Relaxed structures: P21/c SrBiO3(011) on R-3 CaSnF6(01-12)

1 cell of SrBiO3(011) on 2 of CaSnF6(01-12), with [100] along [01-1-1]; the film is strained by −0.8% and −1.0% in the plane and +0.9% along its normal. The learned potential PET-MAD placed the film on the substrate, for up to three pairs of terminations. DFT then relaxed up to 6 Å on each side of the interface, with the rest of the substrate held and the rest of the film rigid, and the same atoms of each slab alone.

The interface (20 Bi, 10 Ca, 60 F, 60 O, 10 Sn and 20 Sr atoms), relaxed in r2SCAN+rVV10:
180
Lattice="0 5.8886 0 -10.3526 0 0 0 0 57.6" pbc="T T F"
F -6.839 5.85 6.69
F -1.663 5.85 6.69
F -8.59 3.859 7.807
F -3.414 3.859 7.807
F -9.321 0.696 7.871
F -4.145 0.696 7.871
Sn -7.704 5.557 8.377
Sn -2.528 5.557 8.377
Ca -10.288 2.577 8.494
Ca -5.112 2.577 8.494
F -6.913 1.381 9.033
F -1.737 1.381 9.033
F -6.169 4.454 8.999
F -0.992 4.454 8.999
F -8.467 5.275 10.188
F -3.291 5.275 10.188
F -9.539 2.3 10.545
F -4.363 2.3 10.545
F -5.976 0.304 11.727
F -0.799 0.304 11.727
F -6.762 3.021 11.735
F -1.585 3.021 11.735
Sn -5.176 2.008 12.32
Sn 0 2.008 12.32
Ca -7.764 4.952 12.32
Ca -2.588 4.952 12.32
F -8.758 0.998 12.91
F -3.581 0.998 12.91
F -9.552 3.715 12.916
F -4.375 3.715 12.916
F -5.97 1.703 14.106
F -0.794 1.703 14.106
F -6.971 4.588 14.398
F -1.794 4.588 14.398
F -8.566 2.576 15.588
F -3.389 2.576 15.588
F -9.36 5.292 15.593
F -4.183 5.292 15.593
Ca -5.176 1.338 16.183
Ca 0 1.338 16.183
Sn -7.764 4.283 16.183
Sn -2.588 4.283 16.183
F -6.963 0.101 16.778
F -1.787 0.101 16.778
F -6.169 3.274 16.773
F -0.993 3.274 16.773
F -8.558 3.978 17.968
F -3.382 3.978 17.968
F -9.559 0.974 18.26
F -4.382 0.974 18.26
F -6.771 1.678 19.456
F -1.595 1.678 19.456
F -5.978 4.851 19.45
F -0.801 4.851 19.45
Sn -5.176 0.669 20.046
Sn 0 0.669 20.046
Ca -7.764 3.614 20.046
Ca -2.588 3.614 20.046
F -3.537 5.564 20.535
F -4.356 2.377 20.614
F -9.539 2.35 20.674
F -8.8 5.525 20.675
F -0.879 0.386 21.785
F -5.798 0.351 21.884
F -6.869 3.129 22.034
F -1.882 3.355 22.18
F -8.51 1.16 23.209
F -9.225 4.004 23.244
F -3.237 1.144 23.596
Ca -0.017 0.011 23.742
F -4.098 3.892 23.683
Sn -7.693 2.861 23.773
Sn -2.435 2.895 24.012
F -0.673 2.053 24.208
F -6.853 4.525 24.439
F -6.138 1.863 24.542
Ca -4.975 5.802 24.491
F -1.623 4.64 24.65
F -8.452 2.537 25.544
F -2.87 2.676 25.878
Bi -9.025 5.169 26.618
O -4.926 5.88 26.705
O -0.697 0.595 26.965
Sr -6.475 2.005 27.202
Sr -2.27 4.556 27.494
O -10.184 3.803 27.66
O -7.329 4.309 27.674
O -8.61 0.798 28.005
O -4.509 3.226 27.989
Bi -0.089 1.806 28.57
Bi -5.408 4.947 28.559
O -6.123 0.835 29.356
O -1.683 2.878 29.396
O -3.517 5.513 29.479
Sr -8.662 4.824 29.822
O -0.471 0.251 29.991
Sr -3.889 2.028 30.079
O -9.153 2.502 30.096
O -6.133 3.893 30.326
Bi -1.973 4.911 31.048
Bi -7.14 1.923 31.113
O -8.293 0.042 31.888
Sr -0.067 1.823 32.111
O -5.202 1.303 32.218
O -3.411 3.605 32.401
O -2.326 0.794 32.474
O -0.324 4.242 32.634
Sr -5.618 4.769 32.628
O -7.877 3.134 32.921
Bi -3.734 1.905 33.617
Bi -8.911 4.849 33.617
O -9.946 0.674 34.313
Sr -1.848 4.932 34.607
O -7.143 5.448 34.601
O -4.054 0.205 34.834
O -5.146 3.011 34.762
O -2.271 2.505 35.022
Sr -7.402 1.982 35.122
O -9.521 3.769 35.345
Bi -0.331 1.907 36.123
Bi -5.507 4.849 36.121
O -1.487 0.042 36.897
Sr -3.614 1.823 37.12
O -8.749 1.303 37.227
O -6.957 3.605 37.41
O -5.873 0.794 37.483
O -3.871 4.242 37.643
Sr -9.165 4.769 37.637
O -1.071 3.134 37.93
Bi -7.281 1.905 38.626
Bi -2.105 4.849 38.626
O -3.14 0.674 39.322
Sr -5.395 4.932 39.615
O -0.337 5.448 39.61
O -7.601 0.205 39.843
O -8.693 3.011 39.771
O -5.817 2.505 40.031
Sr -0.596 1.982 40.131
O -2.715 3.769 40.354
Bi -3.878 1.907 41.131
Bi -9.054 4.849 41.13
O -5.034 0.042 41.906
Sr -7.16 1.823 42.129
O -1.943 1.303 42.236
O -0.151 3.605 42.418
O -9.419 0.794 42.492
Sr -2.359 4.769 42.646
O -7.418 4.242 42.651
O -4.617 3.134 42.939
Bi -0.475 1.905 43.635
Bi -5.651 4.849 43.634
O -6.686 0.674 44.331
Sr -8.941 4.932 44.624
O -3.883 5.448 44.619
O -1.887 3.011 44.78
O -0.795 0.205 44.852
O -9.364 2.505 45.04
Sr -4.143 1.982 45.14
O -6.262 3.769 45.363
Bi -7.404 1.935 46.132
Bi -2.236 4.818 46.075
O -8.78 0.096 47.002
Sr -0.387 1.728 47.134
O -5.572 1.376 47.275
O -2.671 0.784 47.414
O -3.602 3.593 47.362
O -0.615 4.115 47.728
O -7.995 3.187 47.913
Sr -5.874 4.825 47.884
Bi -3.981 1.912 48.631
Bi -9.229 4.74 48.663
Sr -2.554 4.835 49.436
O -0.337 0.278 49.533
O -4.536 0.285 49.686
O -5.097 3.251 49.669
O -7.675 5.508 49.681
Sr -7.129 1.963 49.9
O -2.215 2.482 49.929
O -9.49 3.116 50.244
Bi -0.56 1.802 50.935

The strained slab of P21/c SrBiO3(011) alone (20 Bi, 60 O and 20 Sr atoms), relaxed in r2SCAN+rVV10:
100
Lattice="0 5.8886 0 -10.3526 0 0 0 0 38.4" pbc="T T F"
Bi -8.857 4.978 6.934
O -4.759 0.036 7.556
O -1.333 1.148 7.666
Sr -6.369 1.854 7.816
O -8.765 0.804 8.103
O -10.237 3.959 8.068
O -7.3 4.186 8.069
Sr -2.317 4.828 8.107
O -4.445 3.152 8.547
Bi -0.167 1.924 9.083
Bi -5.367 4.867 9.174
O -6.378 0.674 9.947
O -1.605 3.08 10.145
Sr -8.659 4.946 10.236
O -3.585 5.475 10.191
O -0.476 0.316 10.463
O -9.071 2.524 10.472
Sr -3.791 2.006 10.64
O -6.121 3.827 10.853
Bi -1.926 4.891 11.606
Bi -7.123 1.925 11.674
O -8.28 0.076 12.42
Sr -0.054 1.857 12.643
O -5.189 1.337 12.75
O -3.398 3.639 12.932
O -2.313 0.828 13.006
O -0.311 4.276 13.166
Sr -5.605 4.803 13.16
O -7.863 3.167 13.453
Bi -3.721 1.939 14.149
Bi -8.897 4.883 14.149
O -9.933 0.707 14.845
Sr -1.835 4.966 15.138
O -7.13 5.482 15.133
O -5.133 3.045 15.294
O -4.041 0.239 15.366
O -2.258 2.538 15.554
Sr -7.389 2.016 15.654
O -9.508 3.803 15.877
Bi -0.318 1.94 16.654
Bi -5.494 4.883 16.653
O -1.474 0.076 17.429
Sr -3.6 1.857 17.652
O -8.736 1.337 17.759
O -6.944 3.639 17.941
O -5.86 0.828 18.015
O -3.858 4.276 18.174
Sr -9.151 4.803 18.169
O -1.057 3.167 18.462
Bi -7.268 1.939 19.158
Bi -2.091 4.883 19.157
O -3.127 0.707 19.854
Sr -5.382 4.966 20.147
O -0.324 5.482 20.142
O -8.68 3.045 20.303
O -7.588 0.239 20.375
O -5.804 2.538 20.563
Sr -0.583 2.016 20.663
O -2.702 3.803 20.886
Bi -3.865 1.94 21.663
Bi -9.041 4.883 21.662
O -5.021 0.076 22.438
Sr -7.147 1.857 22.661
O -1.93 1.337 22.768
O -9.406 0.828 23.024
O -0.138 3.639 22.95
O -7.405 4.276 23.183
Sr -2.345 4.803 23.177
O -4.604 3.167 23.471
Bi -0.462 1.939 24.167
Bi -5.638 4.883 24.166
O -6.673 0.707 24.862
Sr -8.928 4.966 25.156
O -3.87 5.482 25.151
O -1.874 3.045 25.312
O -0.782 0.239 25.384
O -9.351 2.538 25.572
Sr -4.13 2.016 25.672
O -6.249 3.803 25.895
Bi -2.223 4.851 26.607
Bi -7.391 1.968 26.664
O -8.767 0.129 27.534
Sr -0.374 1.762 27.666
O -5.559 1.41 27.807
O -2.658 0.817 27.946
O -3.589 3.626 27.894
O -0.602 4.149 28.26
O -7.982 3.221 28.445
Sr -5.861 4.859 28.416
Bi -3.968 1.945 29.163
Bi -9.216 4.774 29.195
Sr -2.541 4.869 29.968
O -0.324 0.311 30.065
O -4.523 0.319 30.218
O -5.084 3.284 30.201
O -7.662 5.542 30.212
Sr -7.116 1.996 30.432
O -2.202 2.516 30.461
O -9.477 3.15 30.776
Bi -0.547 1.836 31.467
